Relaxed structures: Fm-3m Pt(111) on P63/mmc Al5C3N(0001)

13 cells of Pt(111) on 9 of Al5C3N(0001), with [13-4] along [11-20]; the film is strained by −0.7% and −0.7% in the plane and +1.1% along its normal. The learned potential PET-MAD placed the film on the substrate, for up to three pairs of terminations. DFT then relaxed up to 6 Å on each side of the interface, with the rest of the substrate held and the rest of the film rigid, and the same atoms of each slab alone.

The interface (Al90C54N18Pt78), relaxed in r2SCAN+rVV10:
240
Lattice="9.9668 0 0 -4.9834 8.6315 0 0 0 46.08" pbc="T T F"
N -1.659 2.874 6.742
N 1.663 2.874 6.742
N 4.986 2.874 6.742
N -3.32 5.751 6.742
N 0.002 5.751 6.742
N 3.325 5.751 6.742
N -4.981 8.628 6.742
N -1.659 8.628 6.742
N 1.663 8.628 6.742
Al 1.663 0.956 6.881
Al 4.985 0.956 6.881
Al 8.307 0.956 6.881
Al 0.002 3.833 6.881
Al 3.324 3.833 6.881
Al 6.646 3.833 6.881
Al -1.66 6.71 6.881
Al 1.663 6.71 6.881
Al 4.985 6.71 6.881
Al -1.66 2.873 8.772
Al 1.662 2.873 8.772
Al 4.985 2.873 8.772
Al -3.321 5.75 8.772
Al 0.001 5.75 8.772
Al 3.324 5.75 8.772
Al -4.982 8.628 8.772
Al -1.66 8.628 8.772
Al 1.663 8.628 8.772
C 1.663 0.955 9.092
C 4.985 0.955 9.092
C 8.308 0.955 9.092
C 0.002 3.833 9.092
C 3.324 3.833 9.092
C 6.647 3.833 9.092
C -1.659 6.71 9.092
C 1.663 6.71 9.092
C 4.986 6.71 9.092
Al 1.661 0.959 11.004
Al 4.984 0.959 11.004
Al 8.306 0.959 11.004
Al 0 3.836 11.004
Al 3.322 3.836 11.004
Al 6.645 3.836 11.004
Al -1.661 6.714 11.004
Al 1.661 6.714 11.004
Al 4.984 6.714 11.004
C 0 0 11.994
C 3.322 0 11.994
C 6.644 0 11.994
C -1.661 2.877 11.994
C 1.661 2.877 11.994
C 4.983 2.877 11.994
C -3.322 5.754 11.994
C 0 5.754 11.994
C 3.322 5.754 11.994
Al 0 1.918 12.985
Al 3.322 1.918 12.985
Al 6.645 1.918 12.985
Al -1.661 4.795 12.985
Al 1.661 4.795 12.985
Al 4.983 4.795 12.985
Al -3.322 7.672 12.985
Al 0 7.672 12.985
Al 3.322 7.672 12.985
C 0 1.918 14.901
C 3.322 1.918 14.901
C 6.645 1.918 14.901
C -1.661 4.795 14.901
C 1.661 4.795 14.901
C 4.983 4.795 14.901
C -3.322 7.672 14.901
C 0 7.672 14.901
C 3.322 7.672 14.901
Al 0 0 15.193
Al 3.322 0 15.193
Al 6.644 0 15.193
Al -1.661 2.877 15.193
Al 1.661 2.877 15.193
Al 4.983 2.877 15.193
Al -3.322 5.754 15.193
Al 0 5.754 15.193
Al 3.322 5.754 15.193
N 0 0 17.183
N 3.322 0 17.183
N 6.644 0 17.183
Al 0 1.918 17.183
Al 3.322 1.918 17.183
Al 6.645 1.918 17.183
N -1.661 2.877 17.183
N 1.661 2.877 17.183
N 4.983 2.877 17.183
Al -1.661 4.795 17.183
Al 1.661 4.795 17.183
Al 4.983 4.795 17.183
N -3.322 5.754 17.183
N 0 5.754 17.183
N 3.322 5.754 17.183
Al -3.322 7.672 17.183
Al 0 7.672 17.183
Al 3.322 7.672 17.183
Al 0 0 19.173
Al 3.322 0 19.173
Al 6.644 0 19.173
Al -1.661 2.877 19.173
Al 1.661 2.877 19.173
Al 4.983 2.877 19.173
Al -3.322 5.754 19.173
Al 0 5.754 19.173
Al 3.322 5.754 19.173
C 0 1.918 19.465
C 3.322 1.918 19.465
C 6.645 1.918 19.465
C -1.661 4.795 19.465
C 1.661 4.795 19.465
C 4.983 4.795 19.465
C -3.322 7.672 19.465
C 0 7.672 19.465
C 3.322 7.672 19.465
Al 0.011 1.93 21.376
Al 3.316 1.888 21.389
Al 6.63 1.921 21.376
Al -1.655 4.774 21.381
Al 1.639 4.817 21.389
Al 5.013 4.805 21.389
Al -3.344 7.68 21.381
Al 0.018 7.689 21.381
Al 3.329 7.658 21.376
C 3.318 0.005 22.385
C 6.635 0.008 22.368
C -1.649 2.883 22.367
C 1.641 2.862 22.377
C 5.008 2.867 22.377
C 6.644 5.748 22.384
C 0.008 5.758 22.384
C 3.32 5.781 22.377
C 4.983 8.619 22.368
Al 8.306 0.96 23.325
Al 3.323 3.837 23.316
Al -1.66 6.715 23.289
Al 1.605 0.952 23.402
Al 5.005 0.973 23.409
Al 0.002 3.814 23.405
Al 6.681 3.793 23.401
Al 4.964 6.726 23.409
Al 1.684 6.768 23.402
C 8.308 0.962 25.205
C 3.323 3.84 25.18
C -1.66 6.717 25.17
C 1.607 0.955 25.312
C 4.978 0.981 25.327
C 0.022 3.838 25.32
C 6.68 3.794 25.31
C 4.973 6.701 25.326
C 1.684 6.77 25.311
Al 3.301 0 25.442
Al -3.307 5.738 25.443
Al 0.011 5.779 25.439
Al 9.881 0.003 25.741
Al 6.69 0.08 25.744
Al -1.616 2.806 25.734
Al 1.716 2.898 25.685
Al 4.942 2.92 25.685
Al 3.312 5.704 25.684
Pt -1.65 6.711 27.382
Pt 1.837 0.357 27.482
Pt 4.612 0.623 27.536
Pt -0.108 4.323 27.522
Pt 7.082 4.279 27.478
Pt 5.474 6.56 27.534
Pt 1.065 6.857 27.481
Pt -0.378 1.772 28.04
Pt 3.394 8.073 28.047
Pt 6.962 1.653 28.055
Pt 4.754 3.284 28.149
Pt 3.094 5.349 28.146
Pt 2.121 2.875 28.155
Pt -2.821 5.621 29.793
Pt -0.14 6.272 29.798
Pt -2.05 8.262 29.806
Pt 5.583 0.261 30.066
Pt -0.918 3.667 30.054
Pt 5.27 7.603 30.064
Pt 1.047 1.573 30.318
Pt 3.698 2.216 30.322
Pt 6.41 3.023 30.316
Pt 1.721 4.317 30.326
Pt 4.525 4.985 30.332
Pt 2.483 6.933 30.316
Pt 8.294 0.969 30.351
Pt -1.31 5.199 32.321
Pt -3.181 7.147 32.32
Pt -0.564 7.795 32.319
Pt -0.126 0.474 32.507
Pt 2.562 1.116 32.501
Pt 5.242 1.83 32.513
Pt 7.93 2.554 32.505
Pt 0.592 3.164 32.517
Pt 3.3 3.837 32.529
Pt 6.022 4.561 32.507
Pt 1.313 5.843 32.497
Pt 4.07 6.529 32.517
Pt 2.096 8.495 32.505
Pt 1.355 0.08 34.748
Pt 4.039 0.743 34.748
Pt 6.722 1.407 34.748
Pt -0.561 2.071 34.748
Pt 2.122 2.735 34.748
Pt 4.805 3.399 34.748
Pt 7.489 4.063 34.748
Pt 0.205 4.727 34.748
Pt 2.889 5.391 34.748
Pt 5.572 6.055 34.748
Pt -1.711 6.719 34.748
Pt 0.972 7.383 34.748
Pt 3.655 8.047 34.748
Pt 5.572 0.299 37.022
Pt 8.255 0.963 37.022
Pt 0.972 1.627 37.022
Pt 3.655 2.291 37.022
Pt 6.338 2.955 37.022
Pt -0.945 3.619 37.022
Pt 1.738 4.283 37.022
Pt 4.422 4.947 37.022
Pt -2.862 5.611 37.022
Pt -0.178 6.275 37.022
Pt 2.505 6.939 37.022
Pt 5.189 7.603 37.022
Pt -2.095 8.267 37.022
Pt -0.18 0.523 39.334
Pt 2.504 1.187 39.334
Pt 5.187 1.851 39.334
Pt 7.87 2.515 39.334
Pt 0.587 3.179 39.334
Pt 3.27 3.843 39.334
Pt 5.954 4.507 39.334
Pt -1.33 5.171 39.334
Pt 1.354 5.835 39.334
Pt 4.037 6.499 39.334
Pt -3.247 7.163 39.334
Pt -0.563 7.827 39.334
Pt 2.12 8.491 39.334

The strained slab of Fm-3m Pt(111) alone (Pt78), relaxed in r2SCAN+rVV10:
78
Lattice="9.9668 0 0 -4.9834 8.6315 0 0 0 25.6" pbc="T T F"
Pt 1.425 0.081 7.109
Pt 4.109 0.745 7.109
Pt 6.792 1.409 7.109
Pt -0.491 2.073 7.109
Pt 2.192 2.737 7.109
Pt 4.875 3.401 7.109
Pt 7.559 4.065 7.109
Pt 0.275 4.729 7.109
Pt 2.959 5.393 7.109
Pt 5.642 6.057 7.109
Pt -1.641 6.721 7.109
Pt 1.042 7.385 7.109
Pt 3.725 8.049 7.109
Pt 5.628 0.293 9.409
Pt 8.312 0.957 9.409
Pt 1.028 1.621 9.409
Pt 3.712 2.285 9.409
Pt 6.395 2.949 9.409
Pt -0.889 3.613 9.409
Pt 1.795 4.277 9.409
Pt 4.478 4.941 9.409
Pt -2.805 5.605 9.409
Pt -0.122 6.269 9.409
Pt 2.561 6.933 9.409
Pt 5.245 7.597 9.409
Pt -2.039 8.261 9.409
Pt -0.121 0.515 11.674
Pt 2.563 1.179 11.674
Pt 5.246 1.843 11.674
Pt 7.93 2.507 11.674
Pt 0.646 3.171 11.674
Pt 3.329 3.835 11.674
Pt 6.013 4.499 11.674
Pt -1.271 5.163 11.674
Pt 1.413 5.827 11.674
Pt 4.096 6.491 11.674
Pt -3.187 7.155 11.674
Pt -0.504 7.819 11.674
Pt 2.18 8.482 11.674
Pt 1.405 0.079 13.936
Pt 4.088 0.743 13.936
Pt 6.771 1.407 13.936
Pt -0.512 2.071 13.936
Pt 2.171 2.735 13.936
Pt 4.854 3.399 13.936
Pt 7.538 4.062 13.936
Pt 0.255 4.726 13.936
Pt 2.938 5.391 13.936
Pt 5.621 6.054 13.936
Pt -1.662 6.718 13.936
Pt 1.021 7.382 13.936
Pt 3.704 8.046 13.936
Pt 5.621 0.299 16.209
Pt 8.304 0.963 16.209
Pt 1.021 1.627 16.209
Pt 3.704 2.291 16.209
Pt 6.388 2.954 16.209
Pt -0.896 3.619 16.209
Pt 1.788 4.282 16.209
Pt 4.471 4.946 16.209
Pt -2.812 5.61 16.209
Pt -0.129 6.274 16.209
Pt 2.554 6.938 16.209
Pt 5.238 7.602 16.209
Pt -2.046 8.266 16.209
Pt -0.131 0.523 18.522
Pt 2.553 1.187 18.522
Pt 5.236 1.851 18.522
Pt 7.919 2.515 18.522
Pt 0.636 3.179 18.522
Pt 3.319 3.842 18.522
Pt 6.003 4.506 18.522
Pt -1.281 5.17 18.522
Pt 1.403 5.834 18.522
Pt 4.086 6.498 18.522
Pt -3.197 7.162 18.522
Pt -0.514 7.826 18.522
Pt 2.169 8.49 18.522

The interface (Al90C54N18Pt78), relaxed in r2SCAN+rVV10:
240
Lattice="9.9668 0 0 -4.9834 8.6315 0 0 0 46.08" pbc="T T F"
Al 1.661 2.876 6.72
Al 4.983 2.876 6.72
Al 8.305 2.876 6.72
Al -0.001 5.753 6.72
Al 3.322 5.753 6.72
Al 6.644 5.753 6.72
Al -1.662 8.63 6.72
Al 1.661 8.63 6.72
Al 4.983 8.63 6.72
C 0 1.917 6.963
C 3.322 1.917 6.963
C 6.644 1.917 6.963
C -1.662 4.794 6.963
C 1.661 4.794 6.963
C 4.983 4.794 6.963
C -3.323 7.671 6.963
C 0 7.671 6.963
C 3.322 7.671 6.963
Al 0.004 1.916 8.905
Al 3.326 1.916 8.905
Al 6.648 1.916 8.905
Al -1.658 4.793 8.905
Al 1.665 4.793 8.905
Al 4.987 4.793 8.905
Al -3.319 7.67 8.905
Al 0.004 7.67 8.905
Al 3.326 7.67 8.905
C -1.66 2.875 9.911
C 1.662 2.875 9.911
C 4.984 2.875 9.911
C -3.321 5.753 9.911
C 0.001 5.753 9.911
C 3.323 5.753 9.911
C -4.983 8.63 9.911
C -1.66 8.63 9.911
C 1.662 8.63 9.911
Al 1.661 0.958 10.896
Al 4.984 0.958 10.896
Al 8.306 0.958 10.896
Al 0 3.835 10.896
Al 3.323 3.835 10.896
Al 6.645 3.835 10.896
Al -1.661 6.712 10.896
Al 1.662 6.712 10.896
Al 4.984 6.712 10.896
C 1.661 0.959 12.81
C 4.983 0.959 12.81
C 8.306 0.959 12.81
C 0 3.836 12.81
C 3.322 3.836 12.81
C 6.645 3.836 12.81
C -1.661 6.713 12.81
C 1.661 6.713 12.81
C 4.983 6.713 12.81
Al 0 0 13.102
Al 3.322 0 13.102
Al 6.644 0 13.102
Al -1.661 2.877 13.102
Al 1.661 2.877 13.102
Al 4.983 2.877 13.102
Al -3.322 5.754 13.102
Al 0 5.754 13.102
Al 3.322 5.754 13.102
N 0 0 15.092
N 3.322 0 15.092
N 6.644 0 15.092
Al 1.661 0.959 15.092
Al 4.983 0.959 15.092
Al 8.306 0.959 15.092
N -1.661 2.877 15.092
N 1.661 2.877 15.092
N 4.983 2.877 15.092
Al 0 3.836 15.092
Al 3.322 3.836 15.092
Al 6.645 3.836 15.092
N -3.322 5.754 15.092
N 0 5.754 15.092
N 3.322 5.754 15.092
Al -1.661 6.713 15.092
Al 1.661 6.713 15.092
Al 4.983 6.713 15.092
Al 0 0 17.082
Al 3.322 0 17.082
Al 6.644 0 17.082
Al -1.661 2.877 17.082
Al 1.661 2.877 17.082
Al 4.983 2.877 17.082
Al -3.322 5.754 17.082
Al 0 5.754 17.082
Al 3.322 5.754 17.082
C 1.661 0.959 17.374
C 4.983 0.959 17.374
C 8.306 0.959 17.374
C 0 3.836 17.374
C 3.322 3.836 17.374
C 6.645 3.836 17.374
C -1.661 6.713 17.374
C 1.661 6.713 17.374
C 4.983 6.713 17.374
Al 1.661 0.959 19.29
Al 4.983 0.959 19.29
Al 8.306 0.959 19.29
Al 0 3.836 19.29
Al 3.322 3.836 19.29
Al 6.645 3.836 19.29
Al -1.661 6.713 19.29
Al 1.661 6.713 19.29
Al 4.983 6.713 19.29
C 0 0 20.281
C 3.322 0 20.281
C 6.644 0 20.281
C -1.661 2.877 20.281
C 1.661 2.877 20.281
C 4.983 2.877 20.281
C -3.322 5.754 20.281
C 0 5.754 20.281
C 3.322 5.754 20.281
Al -0.014 1.919 21.276
Al 3.313 1.905 21.285
Al 6.66 1.918 21.287
Al -1.671 4.808 21.273
Al 1.65 4.78 21.281
Al 4.977 4.81 21.285
Al -3.316 7.681 21.28
Al 0.017 7.673 21.276
Al 3.326 7.664 21.278
C -0.031 1.927 23.183
C 3.324 1.897 23.22
C 6.658 1.935 23.221
C -1.689 4.83 23.178
C 1.639 4.754 23.195
C 4.961 4.804 23.218
C 3.326 7.649 23.188
C -3.304 7.691 23.191
C 0.044 7.678 23.186
Al -0.002 0.004 23.51
Al 1.633 2.842 23.501
Al -1.645 2.936 23.508
Al 4.98 2.88 23.455
Al 3.266 5.745 23.5
Al -3.334 5.786 23.504
Al -0.011 5.756 23.494
Al -1.622 8.589 23.503
Al 1.695 8.63 23.506
N -0.002 0.004 25.427
Al 3.335 1.889 25.411
Al 6.661 1.953 25.412
Al 4.949 4.801 25.41
N -0.003 5.752 25.43
N 6.7 0.033 25.542
N 1.652 2.816 25.545
N 4.981 2.881 25.513
Al 1.593 4.752 25.537
N 3.271 5.71 25.547
N 6.591 5.788 25.536
Al -0.037 1.889 25.629
N -1.677 2.948 25.555
Al -1.669 4.88 25.604
Al 0.075 7.634 25.583
Al -3.336 7.712 25.603
Al 3.362 7.665 25.61
N -1.594 8.612 25.552
Pt 4.914 2.904 27.683
Pt 4.005 0.199 27.762
Pt 6.762 0.785 27.777
Pt 2.215 2.333 27.777
Pt 7.684 3.412 27.774
Pt 3.058 5.042 27.754
Pt 5.818 5.541 27.796
Pt -0.351 1.537 28.133
Pt 0.348 4.237 28.101
Pt -1.546 6.152 28.079
Pt 1.056 6.863 28.09
Pt 3.786 7.605 28.117
Pt -3.535 8.146 28.107
Pt 5.388 1.326 30.038
Pt 3.525 3.334 30.015
Pt 6.232 3.935 30.04
Pt 2.722 0.725 30.212
Pt 4.329 5.932 30.197
Pt 8.054 1.965 30.272
Pt 0.838 2.669 30.35
Pt 1.645 5.31 30.3
Pt -0.379 7.353 30.322
Pt 2.303 7.994 30.35
Pt 0.027 0.001 30.413
Pt -1.113 4.63 30.355
Pt -3.037 6.622 30.353
Pt 3.93 1.801 32.446
Pt 4.707 4.403 32.437
Pt 6.559 2.443 32.482
Pt 2.05 3.768 32.536
Pt 2.805 6.412 32.538
Pt 8.493 0.461 32.595
Pt 1.262 1.122 32.575
Pt -0.696 3.092 32.57
Pt -2.611 5.068 32.556
Pt 0.109 5.766 32.562
Pt 5.45 7.061 32.582
Pt -1.837 7.774 32.555
Pt 0.827 8.453 32.555
Pt 4.339 0.224 34.809
Pt 7.023 0.888 34.809
Pt -0.261 1.552 34.809
Pt 2.423 2.216 34.809
Pt 5.106 2.88 34.809
Pt 7.789 3.544 34.809
Pt 0.506 4.208 34.809
Pt 3.189 4.872 34.809
Pt 5.873 5.536 34.809
Pt -1.411 6.2 34.809
Pt 1.273 6.864 34.809
Pt 3.956 7.528 34.809
Pt -3.327 8.192 34.809
Pt 0.124 0.002 37.082
Pt 2.807 0.666 37.082
Pt 5.49 1.33 37.082
Pt 8.174 1.994 37.082
Pt 0.89 2.658 37.082
Pt 3.574 3.322 37.082
Pt 6.257 3.986 37.082
Pt -1.026 4.65 37.082
Pt 1.657 5.314 37.082
Pt 4.34 5.978 37.082
Pt -2.943 6.641 37.082
Pt -0.26 7.305 37.082
Pt 2.424 7.969 37.082
Pt 8.554 0.445 39.394
Pt 1.271 1.109 39.394
Pt 3.954 1.772 39.394
Pt 6.637 2.436 39.394
Pt -0.646 3.1 39.394
Pt 2.037 3.764 39.394
Pt 4.721 4.428 39.394
Pt -2.563 5.092 39.394
Pt 0.121 5.756 39.394
Pt 2.804 6.42 39.394
Pt 5.487 7.084 39.394
Pt -1.796 7.748 39.394
Pt 0.887 8.412 39.394
